Relaxed structures: Ge/GaAs0.1875P0.4375Sb0.375 on Ge(110)

Each layer is strained to the substrate's lattice, and an alloy is one quasirandom cell.

Bulk GaAs0.1875P0.4375Sb0.375, strained in its (110) plane (3 As, 16 Ga, 7 P and 6 Sb atoms), relaxed in r2SCAN+rVV10:
32
Lattice="7.9903 0 0 0 11.3 0 0 0 8.1632" pbc="T T T"
Ga 0.005 5.433 0.94
Ga 3.983 5.496 0.906
Ga 0.15 0.05 0.986
Ga 3.864 0.136 0.998
P 2.017 4.161 0.985
P 5.966 4.166 0.97
Sb 5.978 9.925 0.984
P 2.032 9.959 0.954
Ga 5.934 2.794 2.897
Ga 2.009 8.652 2.877
As 0.035 1.481 3.005
P 3.953 1.483 3.01
Sb 0.063 6.981 3.025
Sb 3.936 6.981 3.033
Ga 2.049 2.91 3.051
Ga 5.989 8.473 3.081
Ga 0.001 0.206 5.117
Ga 3.982 0.284 5.108
P 2.029 4.156 5.145
Sb 5.978 4.182 5.123
Sb 2.016 9.932 5.128
Ga 0.175 5.581 5.204
Sb 5.964 9.939 5.168
Ga 3.835 5.643 5.253
As 0.038 1.488 7.185
P 3.951 1.478 7.182
Ga 2.046 2.867 7.154
As 0.047 6.971 7.202
P 3.938 6.968 7.207
Ga 5.933 8.258 7.161
Ga 5.938 2.739 7.28
Ga 2.048 8.426 7.291

A superlattice of the two layers (6 As, 32 Ga, 64 Ge, 14 P and 12 Sb atoms), relaxed in r2SCAN:
128
Lattice="7.9903 0 0 0 11.3 0 0 0 32.307" pbc="T T T"
Ge 3.985 0.032 0.938
Ge 2.01 4.265 0.957
Ge 5.973 4.266 0.995
Ge 0.001 5.644 1.047
Ge 3.987 5.693 1.026
Ge 2.01 9.892 0.978
Ge 5.973 9.879 0.963
Ge 0.002 11.276 0.989
Ge 3.997 1.477 2.947
Ge 7.98 1.469 2.956
Ge 1.995 2.883 2.971
Ge 5.987 2.9 3.01
Ge 7.983 7.149 2.985
Ge 3.996 7.155 2.993
Ge 1.997 8.56 3.02
Ge 5.986 8.573 3.019
Ge 3.991 0.069 4.967
Ge 7.986 0.078 4.98
Ge 1.99 4.296 4.978
Ge 5.991 4.301 5.012
Ge 3.99 5.71 4.971
Ge 7.987 5.72 4.976
Ge 1.99 9.961 5.016
Ge 5.992 9.963 5.014
Ge 3.989 1.488 6.973
Ge 7.989 1.49 6.981
Ge 1.994 2.902 6.99
Ge 5.989 2.897 7.01
Ge 3.988 7.123 6.974
Ge 7.989 7.125 6.982
Ge 1.994 8.544 7.01
Ge 5.988 8.537 6.994
Ge 3.992 0.078 8.982
Ge 7.987 0.075 8.979
Ge 1.995 4.297 9.004
Ge 5.988 4.302 9.012
Ge 3.99 5.715 8.977
Ge 7.988 5.713 8.981
Ge 1.996 9.964 9.006
Ge 5.988 9.965 8.975
Ge 3.998 1.468 11.005
Ge 7.983 1.47 10.993
Ge 1.995 2.876 11.009
Ge 5.991 2.895 11.021
Ge 3.997 7.142 10.959
Ge 7.985 7.143 10.961
Ge 1.996 8.548 11.004
Ge 5.99 8.558 10.964
Ge 3.994 0.062 13.021
Ge 7.989 0.066 13.001
Ge 1.996 4.332 12.981
Ge 5.994 4.332 13.011
Ge 0.012 5.746 12.957
Ge 3.984 5.741 12.951
Ge 5.994 9.941 12.977
Ge 1.995 9.95 13.018
Ge 5.992 8.413 14.884
Ge 0.025 1.463 15.008
Ge 3.972 1.462 15.034
Ge 5.992 2.836 14.966
Ge 1.999 2.881 14.959
Ge 0.02 7.041 15.021
Ge 3.978 7.043 15.01
Ge 2.002 8.517 15.018
P 5.987 4.116 16.932
Ga 0.003 5.439 16.871
Ga 3.994 5.446 16.859
P 2.011 9.932 16.94
Ga 0.149 0.069 16.987
P 2.005 4.124 16.977
Sb 5.991 9.919 17.004
Ga 3.859 0.106 17.055
Ga 2.006 8.569 18.83
Ga 5.941 2.723 18.867
As 0.041 1.427 19.035
Sb 0.074 6.894 19.019
Sb 3.927 6.89 19.017
Ga 5.992 8.365 19.04
P 3.953 1.429 19.05
Ga 2.048 2.853 19.051
Ga 0.006 0.128 21.121
Ga 3.986 0.219 21.12
P 2.035 4.096 21.142
Sb 5.978 4.126 21.088
Sb 2.025 9.86 21.085
Sb 5.963 9.863 21.123
Ga 0.179 5.513 21.207
Ga 3.836 5.584 21.255
Ga 2.048 2.796 23.141
Ga 5.936 8.201 23.136
As 0.039 1.415 23.179
P 3.957 1.409 23.18
Ga 5.943 2.676 23.244
As 0.048 6.913 23.192
P 3.944 6.91 23.202
Ga 2.052 8.364 23.252
Ga 3.871 0.062 25.146
P 2.019 4.107 25.119
P 5.97 4.108 25.095
Ga 0.006 5.378 25.095
Ga 3.987 5.437 25.061
Sb 5.982 9.847 25.143
P 2.035 9.89 25.079
Ga 0.151 11.277 25.14
Ga 5.938 2.725 27.007
Ga 2.012 8.583 26.998
As 0.041 1.423 27.143
P 3.953 1.427 27.133
Ga 2.052 2.854 27.171
Sb 0.071 6.91 27.195
Sb 3.934 6.907 27.204
Ga 5.991 8.395 27.25
Ga 0.004 0.14 29.246
Ga 3.986 0.225 29.217
Sb 5.98 4.091 29.238
Sb 2.022 9.874 29.236
P 2.035 4.07 29.275
Sb 5.963 9.889 29.32
Ga 0.169 5.486 29.369
Ga 3.85 5.555 29.427
As 0.016 1.426 31.321
P 3.976 1.408 31.297
Ga 2.053 2.819 31.303
As 0.024 6.979 31.309
P 3.965 6.965 31.341
Ga 5.935 2.722 31.434
Ga 5.932 8.325 31.402
Ga 2.051 8.375 31.394
